Relaxed surfaces of IBrN2Mg2Zn2 (Pbca)

Miller indices refer to the conventional cell with roughly a = 6.2 Å, b = 12.4 Å, c = 16.4 Å. A slab's termination, or an adsorbate's site, needn't be the most stable one. Unless it was free, the lattice is the bulk crystal's, which may come from another functional.

A (010) slab (8 Br, 8 I, 16 Mg, 16 N and 16 Zn atoms), relaxed in r2SCAN+rVV10 with the first 20 atoms held:
64
Lattice="6.2025 0 0 0 16.2115 0 0 0 26.6146" pbc="T T F"
Zn 4.385 10.081 11.649
Zn 1.283 14.236 11.649
Mg 4.992 1.949 11.751
Mg 1.891 6.157 11.751
Zn 0.065 11.977 13.097
Zn 3.166 12.341 13.097
I 1.547 9.217 13.244
N 4.603 11.145 13.173
N 1.502 13.172 13.173
I 4.648 15.101 13.244
I 1.555 1.111 13.37
N 4.701 3.039 13.442
N 1.599 5.067 13.442
I 4.656 6.995 13.37
Zn 3.037 3.871 13.518
Zn 6.138 4.235 13.518
Mg 4.311 10.054 14.864
Mg 1.21 14.263 14.864
Zn 4.919 1.976 14.965
Zn 1.818 6.13 14.965
I 3.093 9.275 6.838
I 6.195 15.042 6.838
N 4.23 3.105 7.215
Zn 2.68 4.055 7.205
Zn 5.781 4.05 7.205
N 1.128 5.001 7.215
Zn 4.218 2.098 8.725
Zn 1.116 6.008 8.725
Mg 4.63 10.448 8.748
Mg 1.528 13.869 8.748
Br 0.82 11.243 9.407
Br 3.921 13.074 9.407
Mg 2.275 8.645 9.615
Mg 5.377 15.672 9.615
N 4.156 0.96 10.181
N 1.055 7.146 10.181
N 4.165 9.115 10.151
N 1.064 15.202 10.151
Br 0.858 2.912 10.329
Br 3.96 5.193 10.329
Mg 2.207 0.622 10.481
Mg 5.308 7.484 10.481
Mg 0.894 8.727 16.133
Mg 3.996 15.59 16.133
Br 2.243 11.018 16.286
Br 5.344 13.299 16.286
N 5.147 9.065 16.434
N 2.046 15.252 16.434
N 5.139 1.009 16.464
N 2.037 7.097 16.464
Mg 0.826 0.539 17
Mg 3.927 7.567 17
Br 2.282 3.137 17.208
Br 5.383 4.969 17.208
Mg 4.674 2.343 17.867
Mg 1.573 5.763 17.867
Zn 5.086 10.203 17.889
Zn 1.985 14.114 17.889
N 5.074 11.211 19.4
Zn 0.421 12.161 19.41
Zn 3.523 12.156 19.41
N 1.973 13.106 19.4
I 0.008 1.169 19.776
I 3.109 6.937 19.776

A (010) slab (8 Br, 8 I, 16 Mg, 16 N and 16 Zn atoms), relaxed in r2SCAN+rVV10 with the first 20 atoms held:
64
Lattice="6.2025 0 0 0 16.2115 0 0 0 26.8671" pbc="T T F"
Zn 4.919 10.081 11.776
Zn 1.818 14.236 11.776
Mg 4.311 1.949 11.877
Mg 1.21 6.157 11.877
Zn 3.037 11.977 13.223
Zn 6.138 12.341 13.223
N 4.701 11.145 13.299
N 1.599 13.172 13.299
I 1.555 9.217 13.37
I 4.656 15.101 13.37
I 1.547 1.111 13.497
I 4.648 6.995 13.497
N 4.603 3.039 13.568
Zn 0.065 3.871 13.644
Zn 3.166 4.235 13.644
N 1.502 5.067 13.568
Mg 4.992 10.054 14.99
Mg 1.891 14.263 14.99
Zn 4.385 1.976 15.091
Zn 1.283 6.13 15.091
I 2.264 9.112 7.118
I 5.365 15.205 7.118
N 5.022 3.102 7.399
Zn 0.371 4.053 7.395
Zn 3.472 4.052 7.395
N 1.921 5.003 7.399
Zn 5.062 2.045 8.879
Zn 1.96 6.061 8.879
Mg 3.921 10.085 9.011
Mg 0.82 14.232 9.011
Mg 0.879 8.745 9.883
Mg 3.98 15.573 9.883
N 5.103 9.083 10.237
Br 1.975 11.286 10.177
Br 5.076 13.031 10.177
N 2.002 15.234 10.237
N 5.153 0.936 10.365
N 2.052 7.169 10.365
Br 2.255 2.957 10.475
Br 5.357 5.149 10.475
Mg 0.918 0.703 10.667
Mg 4.02 7.402 10.667
Mg 2.183 8.809 16.2
Mg 5.284 15.508 16.2
Br 0.846 11.063 16.392
Br 3.947 13.255 16.392
N 4.151 9.042 16.502
N 1.049 15.275 16.502
N 4.201 0.978 16.63
N 1.099 7.128 16.63
Br 1.126 3.18 16.69
Br 4.227 4.925 16.69
Mg 2.222 0.639 16.984
Mg 5.324 7.467 16.984
Mg 5.383 1.98 17.856
Mg 2.281 6.126 17.856
Zn 4.242 10.151 17.988
Zn 1.141 14.166 17.988
N 4.281 11.208 19.469
Zn 2.73 12.159 19.472
Zn 5.831 12.158 19.472
N 1.18 13.109 19.469
I 0.837 1.007 19.749
I 3.938 7.099 19.749

A (102) slab (24 Br, 24 I, 48 Mg, 48 N and 48 Zn atoms), relaxed in r2SCAN+rVV10 with the first 84 atoms held:
192
Lattice="12.4209 0 0 0 20.4132 0 0 0 29.1809" pbc="T T F"
I 0.063 4.49 11.574
I 6.274 4.495 11.568
I 6.147 14.697 11.574
I 12.358 14.702 11.568
Mg 9.552 3.834 11.782
Mg 9.079 14.041 11.782
Zn 6.421 7.588 12.068
Br 3.261 9.034 12.086
Zn 12.21 17.794 12.068
Br 2.95 19.24 12.086
Br 9.471 6.509 12.169
Zn 0.21 7.955 12.187
Br 9.16 16.715 12.169
Zn 6 18.162 12.187
Mg 2.869 1.502 12.473
Mg 3.342 11.708 12.473
I 6.147 0.841 12.687
I 12.358 0.846 12.681
I 0.063 11.048 12.687
I 6.274 11.053 12.681
Mg 9.079 0.812 13.374
Br 3.261 5.597 13.361
Mg 9.552 11.018 13.374
Br 2.95 15.803 13.361
N 9.365 2.812 13.511
N 9.266 13.019 13.511
N 6.345 7.664 13.936
N 12.286 17.87 13.936
N 0.135 7.605 14.014
N 6.076 17.811 14.014
Mg 4.654 3.48 14.273
Zn 7.868 3.457 14.347
Mg 1.556 13.687 14.273
Zn 10.763 13.664 14.347
N 3.155 2.156 14.368
Zn 0.21 5.781 14.429
Zn 7.868 8.641 14.409
Mg 4.654 8.707 14.367
N 3.055 12.363 14.368
Zn 6 15.988 14.429
Zn 10.763 18.848 14.409
Mg 1.556 18.914 14.367
Zn 1.658 3.132 14.772
Mg 10.865 3.066 14.814
Zn 6.421 5.992 14.752
Zn 1.658 8.316 14.834
N 9.365 9.617 14.813
Zn 4.553 13.339 14.772
Mg 7.767 13.273 14.814
Zn 12.21 16.199 14.752
Zn 4.553 18.523 14.834
N 9.266 19.823 14.813
Mg 10.865 8.293 14.908
Mg 7.767 18.5 14.908
N 0.135 4.11 15.245
N 6.345 4.169 15.167
N 6.076 14.316 15.245
N 12.286 14.375 15.167
N 3.155 8.961 15.67
N 3.055 19.167 15.67
Mg 3.342 0.755 15.806
Br 9.471 6.176 15.82
Mg 2.869 10.962 15.806
Br 9.16 16.383 15.82
I 0.063 0.721 16.5
I 6.274 0.726 16.494
I 6.147 10.927 16.5
I 12.358 10.932 16.494
Mg 9.552 0.065 16.708
Mg 9.079 10.272 16.708
Zn 6.421 3.818 16.994
Br 3.261 5.264 17.012
Zn 12.21 14.025 16.994
Br 2.95 15.471 17.012
Br 9.471 2.74 17.095
Zn 0.21 4.186 17.113
Br 9.16 12.946 17.095
Zn 6 14.392 17.113
Mg 3.342 7.939 17.398
Mg 2.869 18.146 17.398
I 0.063 7.278 17.613
I 6.274 7.283 17.607
I 6.147 17.485 17.613
I 12.358 17.49 17.607
I 7.385 3.845 6.354
I 11.246 14.051 6.354
Br 3.48 2.801 6.994
Br 2.731 13.007 6.994
I 0.024 5.363 7.244
I 6.186 15.57 7.244
Zn 5.911 2.262 7.597
Zn 0.299 12.468 7.597
Mg 2.584 4.987 7.921
Mg 3.626 15.194 7.921
Br 3.09 9.476 8.464
Br 3.12 19.683 8.464
Mg 9.181 4.631 8.6
Mg 9.45 14.837 8.6
N 9.192 6.56 8.697
N 9.44 16.766 8.697
N 12.417 1.192 9.01
N 6.214 11.399 9.01
N 6.183 1.268 9.156
N 0.028 11.474 9.156
Mg 1.871 1.612 9.328
Mg 4.339 11.819 9.328
Zn 7.654 7.156 9.369
Zn 10.977 17.362 9.369
Zn 10.976 2.185 9.464
Zn 7.655 12.392 9.464
N 3.024 5.933 9.579
Zn 0.306 9.669 9.571
N 3.186 16.139 9.579
Zn 5.904 19.875 9.571
Zn 6.377 9.736 9.705
Zn 12.255 19.943 9.705
Zn 1.376 6.783 9.805
Mg 4.254 7.499 9.807
Zn 4.834 16.989 9.805
Mg 1.956 17.705 9.807
N 9.425 3.116 9.883
Mg 10.559 7.292 9.877
N 9.207 13.323 9.883
Mg 8.072 17.498 9.877
Mg 7.966 1.793 9.969
Mg 10.665 11.999 9.969
Zn 4.748 1.983 10.158
N 6.182 7.933 10.227
Zn 1.462 12.19 10.158
N 0.029 18.14 10.227
N 0.03 7.983 10.305
N 6.18 18.19 10.305
N 3.078 2.468 10.719
N 3.132 12.674 10.719
Br 9.47 9.856 10.845
Br 9.161 20.063 10.845
Mg 3.066 4.469 10.983
Mg 3.144 14.676 10.983
Mg 9.277 7.304 18.198
Mg 9.355 17.511 18.198
Br 3.26 1.917 18.336
Br 2.951 12.124 18.336
N 9.289 9.306 18.462
N 9.343 19.512 18.462
N 6.241 3.79 18.876
N 12.391 13.997 18.876
N 12.392 3.84 18.954
Zn 10.959 9.79 19.023
N 6.239 14.047 18.954
Zn 7.673 19.997 19.023
Mg 1.755 9.981 19.211
Mg 4.455 20.187 19.211
Mg 4.349 4.482 19.304
N 3.214 8.657 19.297
Mg 1.862 14.688 19.304
N 2.996 18.864 19.297
Mg 10.465 4.275 19.374
Zn 7.587 4.991 19.376
Mg 8.166 14.481 19.374
Zn 11.045 15.197 19.376
Zn 0.166 2.037 19.476
Zn 6.044 12.244 19.476
Zn 6.517 2.104 19.61
N 9.235 5.841 19.602
Zn 12.114 12.311 19.61
N 9.396 16.047 19.602
Zn 4.766 9.588 19.717
Zn 1.445 19.795 19.717
Zn 1.443 4.618 19.812
Zn 4.767 14.824 19.812
Mg 8.081 10.161 19.853
Mg 10.55 20.368 19.853
N 6.238 0.299 20.025
N 12.393 10.505 20.025
N 0.003 0.374 20.171
N 6.207 10.581 20.171
N 2.981 5.214 20.484
N 3.229 15.42 20.484
Mg 2.971 7.143 20.58
Mg 3.24 17.349 20.58
Br 9.301 2.297 20.717
Br 9.33 12.504 20.717
Mg 8.795 6.786 21.259
Mg 9.837 16.993 21.259
Zn 12.121 9.512 21.583
Zn 6.51 19.718 21.583
I 6.235 6.41 21.937
I 12.397 16.617 21.937
Br 9.69 8.973 22.186
Br 8.941 19.179 22.186
I 1.175 7.929 22.827
I 5.035 18.135 22.827

A (100) slab (16 Br, 16 I, 32 Mg, 32 N and 32 Zn atoms), relaxed in r2SCAN+rVV10 with the first 60 atoms held:
128
Lattice="12.4209 0 0 0 16.2115 0 0 0 26.596" pbc="T T F"
Br 9.16 5.03 10.997
Br 9.471 13.136 10.997
N 9.266 0.955 11.208
Mg 2.869 7.389 11.18
N 9.365 9.061 11.208
Mg 3.342 15.495 11.18
Mg 1.556 1.949 11.407
Mg 4.654 10.054 11.407
Zn 10.763 1.976 11.48
Zn 7.868 10.081 11.48
N 12.286 3.039 11.699
I 12.358 6.995 11.743
N 6.345 11.145 11.699
I 6.274 15.101 11.743
N 6.076 3.039 11.796
I 6.147 6.995 11.751
N 0.135 11.145 11.796
I 0.063 15.101 11.751
Zn 4.553 1.976 12.015
Zn 1.658 10.081 12.015
Mg 7.767 1.949 12.088
Mg 10.865 10.054 12.088
N 3.055 0.955 12.287
Mg 9.079 7.389 12.315
N 3.155 9.061 12.287
Mg 9.552 15.495 12.315
Br 2.95 5.03 12.498
Br 3.261 13.136 12.498
Zn 6 4.235 13.233
Zn 0.21 12.341 13.233
Zn 12.21 3.871 13.363
Zn 6.421 11.977 13.363
Br 9.16 3.076 14.098
Br 9.471 11.181 14.098
Mg 2.869 0.717 14.281
N 9.266 7.15 14.309
Mg 3.342 8.822 14.281
N 9.365 15.256 14.309
Mg 1.556 6.157 14.508
Mg 4.654 14.263 14.508
Zn 10.763 6.13 14.581
Zn 7.868 14.236 14.581
I 12.358 1.111 14.845
N 12.286 5.067 14.8
I 6.274 9.217 14.845
N 6.345 13.172 14.8
I 6.147 1.111 14.853
N 6.076 5.067 14.897
I 0.063 9.217 14.853
N 0.135 13.172 14.897
Zn 4.553 6.13 15.116
Zn 1.658 14.236 15.116
Mg 7.767 6.157 15.189
Mg 10.865 14.263 15.189
Mg 9.079 0.717 15.416
N 3.055 7.15 15.388
Mg 9.552 8.822 15.416
N 3.155 15.256 15.388
Br 2.95 3.076 15.599
Br 3.261 11.181 15.599
I 5.537 0.487 7.04
I 0.393 1.06 6.991
I 0.673 8.593 7.04
I 5.818 9.166 6.991
Zn 11.867 3.308 7.796
Zn 6.764 11.414 7.796
Br 9.431 2.831 7.855
Br 9.201 10.937 7.855
Mg 3.003 0.628 8.18
N 9.246 7.048 8.151
Mg 3.208 8.733 8.18
N 9.385 15.154 8.151
Zn 10.729 6.081 8.297
Zn 7.902 14.186 8.297
Mg 1.377 6.268 8.488
Mg 4.833 14.374 8.488
N 12.249 4.983 8.583
Mg 7.818 5.778 8.554
N 6.382 13.089 8.583
Mg 10.813 13.884 8.554
N 6.036 4.95 8.661
N 0.174 13.055 8.661
Zn 4.569 5.979 8.925
Zn 1.641 14.085 8.925
Mg 9.227 0.551 9.216
N 3.076 7.028 9.205
Mg 9.404 8.656 9.216
N 3.135 15.134 9.205
Br 2.807 2.916 9.328
Br 3.404 11.021 9.328
Zn 6.024 3.974 10.179
Zn 0.187 12.079 10.179
Zn 12.068 4.381 10.38
Zn 6.563 12.487 10.38
Zn 5.858 3.724 16.216
Zn 0.353 11.83 16.216
Zn 12.234 4.132 16.417
Zn 6.397 12.238 16.417
Br 9.017 5.19 17.268
Br 9.614 13.296 17.268
N 9.286 1.077 17.391
Mg 3.016 7.555 17.38
N 9.345 9.183 17.391
Mg 3.194 15.661 17.38
Zn 10.78 2.127 17.671
Zn 7.851 10.232 17.671
N 12.247 3.156 17.935
N 6.385 11.262 17.935
Mg 1.607 2.327 18.042
N 6.039 3.123 18.013
Mg 4.603 10.433 18.042
N 0.172 11.228 18.013
Mg 7.587 1.837 18.108
Mg 11.044 9.943 18.108
Zn 4.518 2.025 18.299
Zn 1.692 10.131 18.299
N 3.036 1.058 18.445
Mg 9.213 7.478 18.416
N 3.175 9.164 18.445
Mg 9.418 15.584 18.416
Br 3.22 5.274 18.741
Br 2.99 13.38 18.741
Zn 5.657 4.798 18.8
Zn 0.554 12.903 18.8
I 6.603 7.045 19.605
I 11.748 7.619 19.556
I 12.028 15.151 19.605
I 6.884 15.724 19.556

A (101) slab (16 Br, 16 I, 32 Mg, 32 N and 32 Zn atoms), relaxed in r2SCAN+rVV10 with the first 50 atoms held:
128
Lattice="12.4209 0 0 0 17.3575 0 0 0 25.2726" pbc="T T F"
Zn 4.553 1.751 10.732
Mg 7.767 1.75 10.81
Br 3.261 9.23 10.79
I 0.063 11.332 10.795
I 6.274 11.335 10.787
Mg 3.342 4.564 10.914
N 9.266 13.456 11.025
Zn 6 16.563 11.063
Zn 6.421 7.838 11.183
Zn 0.21 8.224 11.193
Zn 12.21 16.857 11.313
N 3.055 2.607 11.351
Mg 9.552 11.498 11.462
I 0.063 4.728 11.589
I 6.274 4.731 11.581
Br 9.471 6.832 11.586
Mg 1.556 14.312 11.566
Zn 10.763 14.311 11.644
Mg 9.552 4.158 11.974
N 3.055 13.07 12.034
Zn 4.553 14.12 12.144
Mg 7.767 14.069 12.202
N 12.286 15.226 12.228
N 6.076 15.192 12.32
Br 9.16 17.337 12.285
Br 3.261 6.296 12.988
N 0.135 8.407 13.044
N 6.345 8.441 12.953
Zn 7.868 9.513 13.129
Mg 4.654 9.564 13.07
N 9.365 10.563 13.239
Mg 2.869 2.117 13.298
Zn 1.658 9.322 13.628
I 6.147 1.545 13.691
I 12.358 1.548 13.684
Mg 10.865 9.321 13.706
Br 2.95 16.8 13.686
Mg 2.869 12.135 13.81
N 9.365 3.669 13.922
Zn 0.21 6.776 13.959
Zn 12.21 15.409 14.08
Zn 6 15.795 14.089
Zn 6.421 7.07 14.21
N 3.155 10.177 14.247
Mg 9.079 1.711 14.359
Mg 4.654 4.525 14.463
Zn 7.868 4.524 14.541
I 6.147 12.298 14.485
I 12.358 12.301 14.478
Br 9.16 14.403 14.483
I 7.245 2.437 6.93
I 0.601 15.261 6.973
Br 3.291 8.649 7.085
N 6.292 10.641 7.162
N 0.1 10.658 7.203
Zn 7.75 11.708 7.308
I 5.591 15.557 7.269
Mg 4.444 11.109 7.448
Mg 10.736 11.436 7.419
I 12.337 3.859 7.511
N 9.258 12.673 7.48
Zn 1.543 11.584 7.768
Br 3.219 1.765 7.859
Mg 2.574 4.201 7.87
Mg 3.145 14.312 8.081
Zn 0.212 9.18 8.248
Zn 6.03 0.609 8.267
N 9.191 5.884 8.254
Zn 6.474 9.249 8.306
N 3.129 12.352 8.38
Zn 11.941 16.963 8.535
Br 9.522 16.422 8.55
Mg 9.063 4.011 8.684
Zn 7.664 6.673 8.714
Mg 4.303 7.162 8.91
Mg 9.166 13.787 9.032
Mg 10.525 7.015 9.136
N 3.064 5.581 9.177
Zn 1.45 6.504 9.258
N 6.206 7.668 9.327
N 0.04 7.697 9.394
Br 9.494 9.6 9.373
N 12.303 0.802 9.971
Br 2.814 16.022 10.039
N 6.071 0.814 10.162
Mg 1.608 1.842 10.168
Zn 10.793 1.903 10.197
N 9.3 2.938 10.372
Mg 3.295 11.91 10.377
N 3.121 3.337 14.901
Mg 9.126 11.723 14.895
Zn 1.628 4.373 15.075
Mg 10.813 4.433 15.105
N 6.35 5.462 15.11
Br 9.607 7.611 15.234
N 0.118 5.474 15.302
Br 2.927 14.033 15.899
N 12.381 15.936 15.879
N 6.215 15.965 15.946
Zn 10.971 17.129 16.014
N 9.357 0.695 16.095
Mg 1.896 16.618 16.137
Mg 3.255 9.845 16.241
Mg 8.118 16.471 16.362
Mg 3.358 2.264 16.589
Zn 4.757 16.96 16.558
Zn 0.48 6.67 16.737
Br 2.899 7.21 16.722
N 9.292 11.281 16.893
N 3.23 0.392 17.018
Zn 6.39 5.666 17.005
Zn 5.947 14.384 16.966
Zn 12.209 14.453 17.024
Mg 9.276 9.321 17.191
Mg 9.846 2.075 17.403
Br 9.201 4.511 17.414
Zn 10.878 12.049 17.505
I 0.084 2.416 17.761
N 3.163 10.96 17.793
Mg 7.977 12.524 17.825
Mg 1.684 12.196 17.853
I 6.83 8.076 18.004
Zn 4.671 11.924 17.964
N 6.129 12.992 18.11
N 12.321 12.974 18.069
Br 9.13 14.984 18.188
I 5.176 3.838 18.342
I 11.82 8.372 18.3
